Relaxed structures from a DFT study of SiF4 adsorbed on bare NiSi(010), in the setting Pnma, whose b is the shortest axis

They can include metastable forms and reference structures, such as a clean host or a free molecule. Learned potentials proposed many of the starting structures, and made any amorphous part.

A slab (F4Ni40Si41), relaxed in r2SCAN+rVV10 with the first 32 atoms held:
85
Lattice="10.1792 0 0 0 11.0949 0 0 0 24" pbc="T T F"
Si 4.181 0.468 5
Si 9.271 0.468 5
Si 1.636 2.305 5
Si 6.726 2.305 5
Ni 5.048 3.819 5
Ni 10.138 3.819 5
Ni 2.503 4.502 5
Ni 7.593 4.502 5
Si 4.181 6.016 5
Si 9.271 6.016 5
Si 1.636 7.853 5
Si 6.726 7.853 5
Ni 5.048 9.367 5
Ni 10.138 9.367 5
Ni 2.503 10.049 5
Ni 7.593 10.049 5
Ni 2.586 1.046 6.674
Ni 7.676 1.046 6.674
Ni 0.041 1.728 6.674
Ni 5.131 1.728 6.674
Si 3.453 3.242 6.674
Si 8.543 3.242 6.674
Si 0.908 5.079 6.674
Si 5.998 5.079 6.674
Ni 2.586 6.593 6.674
Ni 7.676 6.593 6.674
Ni 0.041 7.276 6.674
Ni 5.131 7.276 6.674
Si 3.453 8.79 6.674
Si 8.543 8.79 6.674
Si 0.908 10.627 6.674
Si 5.998 10.627 6.674
Si 4.182 5.868 8.211
Si 9.272 5.866 8.211
Si 1.637 8.002 8.212
Si 6.724 8.001 8.211
Ni 2.474 4.414 8.349
Si 4.163 0.562 8.419
Si 9.256 0.561 8.419
Si 1.621 2.213 8.42
Si 6.71 2.214 8.418
Ni 5.029 3.735 8.373
Ni 10.12 3.733 8.371
Ni 7.563 4.414 8.352
Ni 5.016 9.456 8.354
Ni 10.11 9.456 8.357
Ni 2.485 10.134 8.368
Ni 7.575 10.135 8.37
Ni 2.587 6.609 9.666
Ni 7.676 6.608 9.665
Ni 0.042 7.257 9.666
Ni 5.128 7.261 9.668
Si 0.89 5.148 9.929
Si 5.976 5.154 9.929
Si 3.423 8.72 9.938
Si 8.518 8.713 9.925
Ni 2.542 1.098 10.236
Ni 7.628 1.098 10.231
Ni 5.084 1.68 10.23
Ni 10.177 1.678 10.233
Si 3.473 3.32 10.162
Si 8.57 3.318 10.162
Si 0.95 10.547 10.167
Si 6.027 10.551 10.157
Ni 2.465 4.925 11.544
Ni 7.556 4.923 11.539
Ni 5.013 8.949 11.537
Ni 10.099 8.949 11.529
Si 4.139 0.024 11.621
Si 9.218 0.024 11.61
Si 1.59 2.745 11.645
Si 6.677 2.749 11.631
Ni 4.97 4.166 11.606
Ni 10.062 4.164 11.609
Si 4.275 6.392 11.614
Si 9.364 6.388 11.612
Si 1.718 7.46 11.61
Si 6.818 7.473 11.613
Ni 2.427 9.69 11.637
Ni 7.514 9.699 11.607
F 1.838 10.384 14.262
F 10.128 8.725 14.767
F 9.736 0.148 15.024
Si 0.595 10.087 15.168
F 1.073 10.007 16.65

A slab (F4Ni40Si41), relaxed in r2SCAN+rVV10 with the first 32 atoms held:
85
Lattice="10.1792 0 0 0 11.0949 0 0 0 24" pbc="T T F"
Si 4.181 0.468 5
Si 9.271 0.468 5
Si 1.636 2.305 5
Si 6.726 2.305 5
Ni 5.048 3.819 5
Ni 10.138 3.819 5
Ni 2.503 4.502 5
Ni 7.593 4.502 5
Si 4.181 6.016 5
Si 9.271 6.016 5
Si 1.636 7.853 5
Si 6.726 7.853 5
Ni 5.048 9.367 5
Ni 10.138 9.367 5
Ni 2.503 10.049 5
Ni 7.593 10.049 5
Ni 2.586 1.046 6.674
Ni 7.676 1.046 6.674
Ni 0.041 1.728 6.674
Ni 5.131 1.728 6.674
Si 3.453 3.242 6.674
Si 8.543 3.242 6.674
Si 0.908 5.079 6.674
Si 5.998 5.079 6.674
Ni 2.586 6.593 6.674
Ni 7.676 6.593 6.674
Ni 0.041 7.276 6.674
Ni 5.131 7.276 6.674
Si 3.453 8.79 6.674
Si 8.543 8.79 6.674
Si 0.908 10.627 6.674
Si 5.998 10.627 6.674
Si 4.182 5.868 8.211
Si 9.272 5.865 8.21
Si 1.638 8.003 8.211
Si 6.724 8.002 8.21
Ni 2.474 4.414 8.35
Si 4.164 0.563 8.419
Si 9.255 0.562 8.418
Si 1.623 2.213 8.42
Si 6.709 2.215 8.416
Ni 5.028 3.735 8.372
Ni 10.12 3.733 8.372
Ni 7.563 4.414 8.351
Ni 5.016 9.457 8.354
Ni 10.111 9.458 8.361
Ni 2.486 10.135 8.367
Ni 7.575 10.135 8.372
Ni 2.587 6.61 9.665
Ni 7.675 6.606 9.663
Ni 0.043 7.257 9.665
Ni 5.128 7.261 9.668
Si 0.889 5.149 9.928
Si 5.974 5.153 9.928
Si 3.424 8.72 9.937
Si 8.517 8.709 9.925
Ni 2.544 1.101 10.238
Ni 7.624 1.101 10.23
Ni 5.083 1.681 10.232
Ni 10.176 1.68 10.229
Si 3.476 3.323 10.164
Si 8.568 3.321 10.162
Si 0.96 10.546 10.17
Si 6.023 10.552 10.157
Ni 2.465 4.929 11.545
Ni 7.554 4.926 11.54
Ni 5.013 8.948 11.537
Ni 10.102 8.949 11.527
Si 4.139 0.025 11.629
Si 9.213 0.018 11.586
Si 1.588 2.749 11.64
Si 6.676 2.752 11.634
Ni 4.97 4.171 11.61
Ni 10.06 4.168 11.609
Si 4.274 6.397 11.616
Si 9.362 6.393 11.612
Si 1.719 7.459 11.612
Si 6.815 7.469 11.612
Ni 2.432 9.685 11.643
Ni 7.511 9.695 11.605
F 2.001 10.158 14.36
F 0.057 0.694 14.616
F 9.839 9.275 14.91
Si 0.667 10.444 15.127
F 0.983 10.577 16.648

A slab (F4Ni40Si41), relaxed in r2SCAN+rVV10 with the first 32 atoms held:
85
Lattice="10.1792 0 0 0 11.0949 0 0 0 24" pbc="T T F"
Si 4.181 0.468 5
Si 9.271 0.468 5
Si 1.636 2.305 5
Si 6.726 2.305 5
Ni 5.048 3.819 5
Ni 10.138 3.819 5
Ni 2.503 4.502 5
Ni 7.593 4.502 5
Si 4.181 6.016 5
Si 9.271 6.016 5
Si 1.636 7.853 5
Si 6.726 7.853 5
Ni 5.048 9.367 5
Ni 10.138 9.367 5
Ni 2.503 10.049 5
Ni 7.593 10.049 5
Ni 2.586 1.046 6.674
Ni 7.676 1.046 6.674
Ni 0.041 1.728 6.674
Ni 5.131 1.728 6.674
Si 3.453 3.242 6.674
Si 8.543 3.242 6.674
Si 0.908 5.079 6.674
Si 5.998 5.079 6.674
Ni 2.586 6.593 6.674
Ni 7.676 6.593 6.674
Ni 0.041 7.276 6.674
Ni 5.131 7.276 6.674
Si 3.453 8.79 6.674
Si 8.543 8.79 6.674
Si 0.908 10.627 6.674
Si 5.998 10.627 6.674
Si 4.183 5.865 8.209
Si 9.27 5.864 8.209
Si 1.637 8.006 8.209
Si 6.725 8.003 8.21
Si 4.164 0.563 8.419
Si 9.255 0.562 8.419
Si 1.621 2.211 8.421
Si 6.71 2.212 8.419
Ni 5.029 3.733 8.372
Ni 10.119 3.732 8.373
Ni 2.474 4.412 8.351
Ni 7.562 4.412 8.352
Ni 5.016 9.457 8.354
Ni 10.109 9.459 8.358
Ni 2.485 10.137 8.371
Ni 7.575 10.136 8.371
Ni 2.587 6.61 9.657
Ni 7.675 6.608 9.662
Ni 0.041 7.259 9.659
Ni 5.129 7.26 9.664
Si 0.887 5.154 9.926
Si 5.975 5.152 9.929
Si 3.425 8.718 9.934
Si 8.517 8.712 9.925
Ni 2.54 1.099 10.24
Ni 7.628 1.099 10.235
Ni 5.085 1.678 10.233
Ni 10.173 1.678 10.233
Si 3.483 3.324 10.165
Si 8.566 3.32 10.164
Si 0.95 10.545 10.174
Si 6.03 10.549 10.159
Ni 2.466 4.935 11.539
Ni 7.554 4.928 11.54
Ni 5.014 8.943 11.536
Ni 10.098 8.938 11.532
Si 4.139 0.017 11.616
Si 9.215 0.015 11.611
Si 1.585 2.762 11.62
Si 6.676 2.752 11.637
Ni 4.971 4.174 11.614
Ni 10.057 4.176 11.608
Si 4.276 6.4 11.615
Si 9.359 6.402 11.61
Si 1.721 7.457 11.607
Si 6.816 7.465 11.613
Ni 2.43 9.684 11.636
Ni 7.514 9.691 11.611
F 1.925 10.195 14.361
F 0.446 1.167 14.581
F 2.986 1.405 14.653
Si 1.778 0.499 15.046
F 1.752 0.31 16.592

A slab (F4Ni40Si41), relaxed in r2SCAN+rVV10 with the first 32 atoms held:
85
Lattice="10.1792 0 0 0 11.0949 0 0 0 24" pbc="T T F"
Si 4.181 0.468 5
Si 9.271 0.468 5
Si 1.636 2.305 5
Si 6.726 2.305 5
Ni 5.048 3.819 5
Ni 10.138 3.819 5
Ni 2.503 4.502 5
Ni 7.593 4.502 5
Si 4.181 6.016 5
Si 9.271 6.016 5
Si 1.636 7.853 5
Si 6.726 7.853 5
Ni 5.048 9.367 5
Ni 10.138 9.367 5
Ni 2.503 10.049 5
Ni 7.593 10.049 5
Ni 2.586 1.046 6.674
Ni 7.676 1.046 6.674
Ni 0.041 1.728 6.674
Ni 5.131 1.728 6.674
Si 3.453 3.242 6.674
Si 8.543 3.242 6.674
Si 0.908 5.079 6.674
Si 5.998 5.079 6.674
Ni 2.586 6.593 6.674
Ni 7.676 6.593 6.674
Ni 0.041 7.276 6.674
Ni 5.131 7.276 6.674
Si 3.453 8.79 6.674
Si 8.543 8.79 6.674
Si 0.908 10.627 6.674
Si 5.998 10.627 6.674
Si 4.177 5.837 8.191
Si 9.266 5.836 8.181
Si 1.633 8.037 8.187
Si 6.72 8.027 8.186
Si 4.166 0.571 8.415
Si 9.262 0.577 8.424
Si 1.624 2.209 8.405
Si 6.716 2.197 8.434
Ni 5.026 3.717 8.386
Ni 10.119 3.72 8.364
Ni 2.468 4.391 8.372
Ni 7.555 4.394 8.36
Ni 5.011 9.473 8.364
Ni 10.104 9.485 8.383
Ni 2.479 10.153 8.383
Ni 7.581 10.151 8.37
Ni 2.578 6.614 9.601
Ni 7.669 6.605 9.603
Ni 0.037 7.251 9.594
Ni 5.121 7.259 9.61
Si 0.879 5.159 9.908
Si 5.963 5.162 9.911
Si 3.409 8.701 9.92
Si 8.511 8.696 9.898
Ni 2.546 1.08 10.199
Ni 0.025 1.683 10.214
Ni 5.089 1.686 10.23
Si 3.425 3.293 10.207
Si 8.617 3.314 10.172
Si 0.907 10.578 10.211
Si 6.08 10.56 10.161
Ni 7.662 1.104 10.274
Ni 7.575 4.94 11.485
Ni 2.447 4.965 11.513
Ni 5.039 8.925 11.476
Ni 10.083 8.922 11.484
Si 4.137 11.068 11.521
Si 6.683 2.767 11.589
Ni 4.964 4.171 11.587
Ni 10.074 4.219 11.618
Si 4.266 6.409 11.567
Si 9.359 6.444 11.581
Si 1.698 7.428 11.573
Si 6.828 7.437 11.581
Ni 2.415 9.666 11.619
Ni 7.541 9.667 11.598
Si 9.219 0.086 11.744
Si 1.577 2.702 11.735
F 9.516 0.693 13.207
Si 2.163 1.883 13.837
F 2.014 0.313 14.034
F 3.69 2.195 14.143
F 1.323 2.559 14.989

A slab (F4Ni40Si41), relaxed in rev-vdW-DF2 with the first 32 atoms held:
85
Lattice="10.2708 0 0 0 11.1947 0 0 0 24.216" pbc="T T F"
Si 4.219 0.472 5.045
Si 9.354 0.472 5.045
Si 1.651 2.326 5.045
Si 6.787 2.326 5.045
Ni 5.093 3.853 5.045
Ni 10.229 3.853 5.045
Ni 2.526 4.543 5.045
Ni 7.661 4.543 5.045
Si 4.219 6.07 5.045
Si 9.354 6.07 5.045
Si 1.651 7.924 5.045
Si 6.787 7.924 5.045
Ni 5.093 9.451 5.045
Ni 10.229 9.451 5.045
Ni 2.526 10.139 5.045
Ni 7.661 10.139 5.045
Ni 2.609 1.055 6.734
Ni 7.745 1.055 6.734
Ni 0.041 1.744 6.734
Ni 5.177 1.744 6.734
Si 3.484 3.271 6.734
Si 8.62 3.271 6.734
Si 0.916 5.125 6.734
Si 6.052 5.125 6.734
Ni 2.609 6.652 6.734
Ni 7.745 6.652 6.734
Ni 0.041 7.341 6.734
Ni 5.177 7.341 6.734
Si 3.484 8.869 6.734
Si 8.62 8.869 6.734
Si 0.916 10.723 6.734
Si 6.052 10.723 6.734
Si 4.197 0.469 8.409
Si 9.333 0.469 8.409
Si 1.632 2.33 8.409
Si 6.766 2.331 8.408
Ni 5.079 3.854 8.414
Ni 10.214 3.853 8.414
Ni 2.511 4.541 8.413
Ni 7.646 4.541 8.414
Si 4.199 6.063 8.406
Si 9.334 6.063 8.407
Si 1.63 7.931 8.406
Si 6.766 7.93 8.406
Ni 5.078 9.453 8.413
Ni 10.214 9.453 8.415
Ni 2.511 10.14 8.413
Ni 7.646 10.14 8.414
Ni 2.597 1.077 10.094
Ni 7.729 1.077 10.089
Ni 0.029 1.724 10.088
Ni 5.163 1.724 10.088
Si 3.494 3.271 10.107
Si 8.629 3.27 10.107
Si 0.926 5.128 10.104
Si 6.061 5.128 10.105
Ni 2.596 6.672 10.079
Ni 7.731 6.672 10.084
Ni 0.028 7.32 10.084
Ni 5.164 7.32 10.082
Si 3.493 8.865 10.104
Si 8.627 8.863 10.103
Si 0.931 10.725 10.107
Si 6.06 10.724 10.105
Ni 10.194 9.45 11.648
Si 4.228 0.392 11.736
Si 9.357 0.39 11.723
Si 1.657 2.409 11.738
Si 6.791 2.407 11.737
Ni 5.056 3.863 11.655
Ni 10.192 3.862 11.655
Ni 2.489 4.545 11.654
Ni 7.625 4.543 11.654
Si 4.226 6.001 11.737
Si 9.362 5.998 11.738
Si 1.661 7.99 11.734
Si 6.794 7.994 11.738
Ni 5.057 9.45 11.653
Ni 2.491 10.129 11.656
Ni 7.622 10.131 11.651
F 1.748 10.95 14.741
F 10.143 9.189 14.944
F 9.61 0.496 15.268
Si 0.416 10.563 15.489
F 0.713 10.425 17.028

A slab (F4Ni40Si41), relaxed in vdW-DF2 with the first 32 atoms held:
85
Lattice="10.5823 0 0 0 11.5342 0 0 0 24.9504" pbc="T T F"
Si 4.347 0.486 5.198
Si 9.638 0.486 5.198
Si 1.701 2.396 5.198
Si 6.992 2.396 5.198
Ni 5.248 3.97 5.198
Ni 10.54 3.97 5.198
Ni 2.602 4.68 5.198
Ni 7.894 4.68 5.198
Si 4.347 6.254 5.198
Si 9.638 6.254 5.198
Si 1.701 8.164 5.198
Si 6.992 8.164 5.198
Ni 5.248 9.738 5.198
Ni 10.54 9.738 5.198
Ni 2.602 10.447 5.198
Ni 7.894 10.447 5.198
Ni 2.688 1.087 6.938
Ni 7.98 1.087 6.938
Ni 0.043 1.796 6.938
Ni 5.334 1.796 6.938
Si 3.59 3.37 6.938
Si 8.881 3.37 6.938
Si 0.944 5.28 6.938
Si 6.236 5.28 6.938
Ni 2.688 6.854 6.938
Ni 7.98 6.854 6.938
Ni 0.043 7.564 6.938
Ni 5.334 7.564 6.938
Si 3.59 9.138 6.938
Si 8.881 9.138 6.938
Si 0.944 11.048 6.938
Si 6.236 11.048 6.938
Si 4.309 0.467 8.647
Si 9.6 0.466 8.646
Si 1.666 2.418 8.647
Si 6.955 2.418 8.646
Si 4.31 6.232 8.645
Si 9.601 6.232 8.646
Si 1.663 8.186 8.646
Si 6.955 8.185 8.646
Ni 5.25 4 8.665
Ni 10.542 4 8.665
Ni 2.605 4.65 8.664
Ni 7.896 4.651 8.665
Ni 5.25 9.768 8.664
Ni 10.542 9.768 8.666
Ni 2.605 10.418 8.664
Ni 7.896 10.418 8.664
Ni 2.655 1.141 10.384
Ni 7.942 1.14 10.379
Ni 0.008 1.746 10.375
Ni 5.299 1.745 10.377
Si 3.612 3.33 10.399
Si 8.903 3.33 10.399
Si 0.966 5.322 10.398
Si 6.257 5.322 10.398
Ni 2.653 6.905 10.373
Ni 7.944 6.905 10.378
Ni 0.007 7.511 10.379
Ni 5.299 7.511 10.377
Si 3.612 9.094 10.397
Si 8.899 9.092 10.396
Si 0.97 11.09 10.398
Si 6.255 11.089 10.397
Ni 5.225 3.997 11.928
Ni 10.517 3.996 11.928
Ni 2.58 4.658 11.928
Ni 7.871 4.656 11.928
Ni 5.226 9.761 11.928
Ni 10.517 9.761 11.92
Ni 2.582 10.419 11.928
Ni 7.868 10.42 11.924
Si 9.615 0.366 12.048
Si 4.333 0.368 12.067
Si 1.685 2.518 12.07
Si 6.974 2.517 12.069
Si 4.33 6.138 12.068
Si 9.621 6.136 12.069
Si 1.685 8.278 12.064
Si 6.975 8.279 12.07
F 1.782 11.416 15.068
F 0.01 9.541 15.368
F 9.915 0.496 15.653
Si 0.488 10.967 15.872
F 0.839 10.884 17.415

A slab (F4Ni40Si41), relaxed in rev-vdW-DF2 with the first 32 atoms held:
85
Lattice="10.2708 0 0 0 11.1947 0 0 0 24.216" pbc="T T F"
Si 4.219 0.472 5.045
Si 9.354 0.472 5.045
Si 1.651 2.326 5.045
Si 6.787 2.326 5.045
Ni 5.093 3.853 5.045
Ni 10.229 3.853 5.045
Ni 2.526 4.543 5.045
Ni 7.661 4.543 5.045
Si 4.219 6.07 5.045
Si 9.354 6.07 5.045
Si 1.651 7.924 5.045
Si 6.787 7.924 5.045
Ni 5.093 9.451 5.045
Ni 10.229 9.451 5.045
Ni 2.526 10.139 5.045
Ni 7.661 10.139 5.045
Ni 2.609 1.055 6.734
Ni 7.745 1.055 6.734
Ni 0.041 1.744 6.734
Ni 5.177 1.744 6.734
Si 3.484 3.271 6.734
Si 8.62 3.271 6.734
Si 0.916 5.125 6.734
Si 6.052 5.125 6.734
Ni 2.609 6.652 6.734
Ni 7.745 6.652 6.734
Ni 0.041 7.341 6.734
Ni 5.177 7.341 6.734
Si 3.484 8.869 6.734
Si 8.62 8.869 6.734
Si 0.916 10.723 6.734
Si 6.052 10.723 6.734
Si 4.205 5.901 8.271
Si 9.338 5.902 8.262
Si 1.637 8.098 8.266
Si 6.771 8.085 8.267
Ni 10.206 3.759 8.435
Ni 2.49 4.43 8.442
Ni 7.622 4.434 8.429
Ni 5.056 9.557 8.43
Ni 7.645 10.237 8.443
Si 4.189 0.577 8.488
Si 9.329 0.584 8.498
Si 1.622 2.228 8.476
Si 6.761 2.216 8.506
Ni 5.067 3.756 8.454
Ni 10.195 9.571 8.453
Ni 2.499 10.24 8.451
Ni 2.6 6.681 9.702
Ni 7.735 6.67 9.71
Ni 0.036 7.312 9.7
Ni 5.167 7.316 9.716
Si 0.899 5.199 9.985
Si 6.029 5.197 9.992
Si 3.457 8.788 9.994
Si 8.599 8.781 9.977
Si 6.12 10.658 10.242
Ni 2.567 1.089 10.278
Ni 0.021 1.697 10.303
Ni 5.132 1.702 10.312
Si 3.461 3.324 10.29
Si 8.688 3.342 10.252
Si 0.92 10.671 10.292
Ni 7.726 1.111 10.357
Ni 2.471 5.001 11.616
Ni 7.644 4.962 11.591
Ni 5.081 9.026 11.585
Ni 10.175 9.017 11.592
Si 4.168 0.004 11.654
Si 6.74 2.765 11.71
Ni 5.017 4.194 11.679
Ni 10.171 4.238 11.702
Si 4.318 6.435 11.689
Si 9.451 6.468 11.701
Si 1.725 7.523 11.693
Si 6.898 7.538 11.703
Ni 2.446 9.764 11.7
Ni 7.609 9.772 11.681
Si 9.293 0.097 11.839
Si 1.593 2.715 11.824
F 9.588 0.702 13.321
Si 2.214 2.015 13.975
F 2.083 0.447 14.274
F 3.755 2.368 14.255
F 1.363 2.768 15.093

A slab (F4Ni40Si41), relaxed in vdW-DF2 with the first 32 atoms held:
85
Lattice="10.5823 0 0 0 11.5342 0 0 0 24.9504" pbc="T T F"
Si 4.347 0.486 5.198
Si 9.638 0.486 5.198
Si 1.701 2.396 5.198
Si 6.992 2.396 5.198
Ni 5.248 3.97 5.198
Ni 10.54 3.97 5.198
Ni 2.602 4.68 5.198
Ni 7.894 4.68 5.198
Si 4.347 6.254 5.198
Si 9.638 6.254 5.198
Si 1.701 8.164 5.198
Si 6.992 8.164 5.198
Ni 5.248 9.738 5.198
Ni 10.54 9.738 5.198
Ni 2.602 10.447 5.198
Ni 7.894 10.447 5.198
Ni 2.688 1.087 6.938
Ni 7.98 1.087 6.938
Ni 0.043 1.796 6.938
Ni 5.334 1.796 6.938
Si 3.59 3.37 6.938
Si 8.881 3.37 6.938
Si 0.944 5.28 6.938
Si 6.236 5.28 6.938
Ni 2.688 6.854 6.938
Ni 7.98 6.854 6.938
Ni 0.043 7.564 6.938
Ni 5.334 7.564 6.938
Si 3.59 9.138 6.938
Si 8.881 9.138 6.938
Si 0.944 11.048 6.938
Si 6.236 11.048 6.938
Si 4.309 0.482 8.648
Si 4.311 6.205 8.628
Si 9.603 6.209 8.614
Si 1.667 8.218 8.624
Si 6.953 8.204 8.616
Si 9.611 0.503 8.682
Si 1.664 2.397 8.653
Si 6.976 2.392 8.674
Ni 5.254 3.977 8.657
Ni 10.541 3.979 8.659
Ni 2.605 4.625 8.698
Ni 7.892 4.633 8.655
Ni 5.248 9.779 8.652
Ni 10.541 9.799 8.703
Ni 2.605 10.441 8.658
Ni 7.906 10.445 8.663
Si 0.932 5.363 10.341
Ni 2.654 6.914 10.317
Ni 7.939 6.881 10.292
Ni 0.003 7.527 10.307
Ni 5.301 7.509 10.319
Si 8.856 9.05 10.336
Ni 2.669 1.132 10.407
Ni 5.316 1.747 10.39
Si 3.598 3.296 10.446
Si 8.916 3.329 10.407
Si 6.242 5.324 10.355
Si 3.604 9.082 10.36
Si 0.98 11.11 10.44
Si 6.278 11.091 10.386
Ni 7.968 1.152 10.5
Ni 0.027 1.737 10.48
Ni 2.559 4.732 11.827
Ni 10.477 9.712 11.829
Ni 5.217 4.039 11.912
Ni 10.497 4.088 11.893
Ni 7.871 4.702 11.885
Ni 5.26 9.693 11.867
Ni 7.846 10.334 11.89
Ni 2.586 10.366 11.921
Si 4.358 0.277 11.987
Si 4.326 6.181 12.03
Si 1.657 8.243 12.029
Si 9.56 0.314 12.126
Si 1.66 2.583 12.11
Si 6.948 2.569 12.082
Si 9.603 6.22 12.064
Si 6.996 8.181 12.077
F 9.75 0.994 13.616
Si 2.085 1.888 14.336
F 1.875 0.317 14.647
F 3.622 2.199 14.74
F 1.177 2.704 15.382
